Relaxed structures: ScAgTe2

One point defect at a time was put into ScAgTe2: Ag vacancy; Te vacancy. The perfect cell has 32 atoms. Its lattice was held, and the atoms relaxed.

ScAgTe2 (P-421m), relaxed in r2SCAN+D3(BJ):
{"group": "P-42_1m", "cell": {"a": 6.869, "c": 4.452}, "sites": [["Ag", "2a", 0, 0, 0], ["Sc", "2c", 0, 0.5, 0.8068], ["Te", "4e", 0.2004, 0.2996, 0.2947]]}

A neutral Ag vacancy in ScAgTe2 (P-421m), 32-atom cell, relaxed in r2SCAN:
{"group": "I-4", "cell": {"a": 9.801, "c": 17.931}, "sites": [["Ag", "2a", 0, 0, 0], ["Ag", "2c", 0, 0.5, 0.25], ["Ag", "2d", 0, 0.5, 0.75], ["Ag", "4e", 0, 0, 0.2497], ["Ag", "4f", 0, 0.5, 0.5116], ["Sc", "8g", 0.2451, 0.248, 0.6962], ["Sc", "8g", 0.2479, 0.7507, 0.5502], ["Te", "8g", 0.0495, 0.2533, 0.0708], ["Te", "8g", 0.0504, 0.2388, 0.5686], ["Te", "8g", 0.0504, 0.2502, 0.822], ["Te", "8g", 0.0537, 0.2497, 0.3209]]}

A neutral Ag vacancy in ScAgTe2 (P-421m), 32-atom cell, relaxed in PBEsol:
{"group": "I-4", "cell": {"a": 9.444, "c": 18.223}, "sites": [["Ag", "2a", 0, 0, 0], ["Ag", "2c", 0, 0.5, 0.25], ["Ag", "2d", 0, 0.5, 0.75], ["Ag", "4e", 0, 0, 0.2498], ["Ag", "4f", 0, 0.5, 0.5058], ["Sc", "8g", 0.2431, 0.2475, 0.7012], ["Sc", "8g", 0.2481, 0.2504, 0.9548], ["Te", "8g", 0.0491, 0.2517, 0.0759], ["Te", "8g", 0.0493, 0.2507, 0.8257], ["Te", "8g", 0.0496, 0.2392, 0.571], ["Te", "8g", 0.0546, 0.2497, 0.325]]}

A neutral Ag vacancy in ScAgTe2 (P-421m), 32-atom cell, relaxed in r2SCAN+D3(BJ):
{"group": "I-4", "cell": {"a": 9.715, "c": 17.806}, "sites": [["Ag", "2b", 0, 0, 0.5], ["Ag", "2c", 0, 0.5, 0.25], ["Ag", "2d", 0, 0.5, 0.75], ["Ag", "4e", 0, 0, 0.2507], ["Ag", "4f", 0, 0.5, 0.0117], ["Sc", "8g", 0.2445, 0.2477, 0.1972], ["Sc", "8g", 0.2483, 0.7505, 0.0492], ["Te", "8g", 0.0489, 0.2536, 0.5721], ["Te", "8g", 0.0495, 0.2504, 0.3234], ["Te", "8g", 0.0495, 0.237, 0.0694], ["Te", "8g", 0.0535, 0.2496, 0.8219]]}

A neutral Te vacancy in ScAgTe2 (P-421m), 32-atom cell, relaxed in r2SCAN:
31
Lattice="-6.9307 6.9307 0 -6.9307 -6.9307 0 6.9307 0 8.9654" pbc="T T T"
Ag -6.922 -6.891 0.034
Ag -3.529 -3.512 0.141
Ag -6.98 0.026 0.066
Ag -3.462 3.52 0.099
Sc -10.437 -0.003 0.895
Sc -3.408 -0.025 1.127
Te -5.571 -2.11 1.391
Te -8.394 2.089 1.418
Te -1.335 2.114 1.353
Te -5.578 4.905 1.352
Ag -4.167 -4.786 3.086
Te -9.103 -1.286 3.277
Te -4.9 1.433 3.268
Te -2.059 -1.323 3.351
Sc -7.046 -3.34 3.638
Sc -6.974 3.532 3.644
Ag 0.85 0.654 4.279
Ag -3.455 3.489 4.61
Ag -6.955 -0.009 4.692
Sc -3.514 0.014 5.394
Sc 3.525 0.026 5.555
Te -1.489 -4.751 5.748
Te -5.473 -2.169 5.734
Te 1.322 -1.907 5.726
Te -1.299 2.006 5.753
Te -2.112 -1.34 7.724
Te -4.875 1.432 7.666
Te 2.095 1.384 7.846
Te -2.116 5.53 7.796
Sc 0.023 3.501 8.025
Sc -0.044 -3.424 8.057

A neutral Te vacancy in ScAgTe2 (P-421m), 32-atom cell, relaxed in PBEsol:
31
Lattice="-6.6776 6.6776 0 -6.6776 -6.6776 0 6.6776 0 9.1115" pbc="T T T"
Ag -6.669 -6.63 0.043
Ag -10.007 -3.26 0.066
Ag -3.347 -3.339 0.064
Ag -6.712 0.017 0.137
Sc -10.052 0.02 0.834
Sc -3.255 -0.047 1.017
Te -1.302 2.054 1.431
Te -5.359 4.732 1.438
Te -5.31 -2.057 1.514
Te -8.112 2.032 1.535
Ag -4.163 -4.735 3.174
Te -4.708 1.378 3.221
Te -8.765 -1.24 3.264
Te -1.852 -1.171 3.38
Sc -6.781 -3.26 3.786
Sc -6.662 3.398 3.799
Ag 0.534 0.393 4.284
Ag -6.688 0.004 4.722
Ag -3.319 3.347 4.656
Sc -3.391 0.07 5.418
Sc 3.35 0.055 5.5
Te -1.44 -4.562 5.889
Te -5.235 -2.088 5.866
Te 1.316 -1.881 5.933
Te -1.262 1.97 5.959
Te -4.703 1.395 7.741
Te -2.01 -1.259 7.782
Te -2.012 5.371 7.804
Te 2.012 1.331 7.919
Sc -0.043 -3.293 8.297
Sc 0.029 3.405 8.269

A neutral Te vacancy in ScAgTe2 (P-421m), 32-atom cell, relaxed in r2SCAN+D3(BJ):
31
Lattice="-6.8695 6.8695 0 -6.8695 -6.8695 0 6.8695 0 8.9031" pbc="T T T"
Ag -6.86 -6.833 0.032
Ag -3.467 -3.461 0.096
Ag -6.905 0.015 0.102
Ag -3.432 3.492 0.094
Sc -10.363 0.024 0.902
Sc -3.373 -0.031 1.091
Te -5.492 -2.108 1.41
Te -8.325 2.078 1.43
Te -1.326 2.094 1.36
Te -5.524 4.867 1.366
Ag -4.161 -4.734 3.11
Te -9.015 -1.282 3.24
Te -4.859 1.418 3.225
Te -1.988 -1.274 3.324
Sc -6.98 -3.326 3.631
Sc -6.902 3.495 3.637
Ag 0.758 0.555 4.141
Ag -3.418 3.447 4.585
Ag -6.89 -0.012 4.667
Sc -3.477 0.025 5.354
Sc 3.457 0.045 5.472
Te -1.505 -4.697 5.714
Te -5.387 -2.168 5.697
Te 1.316 -1.901 5.718
Te -1.281 1.984 5.742
Te -4.842 1.431 7.595
Te -2.092 -1.31 7.674
Te -2.085 5.497 7.694
Te 2.071 1.371 7.781
Sc -0.055 -3.383 8.016
Sc 0.023 3.476 7.989
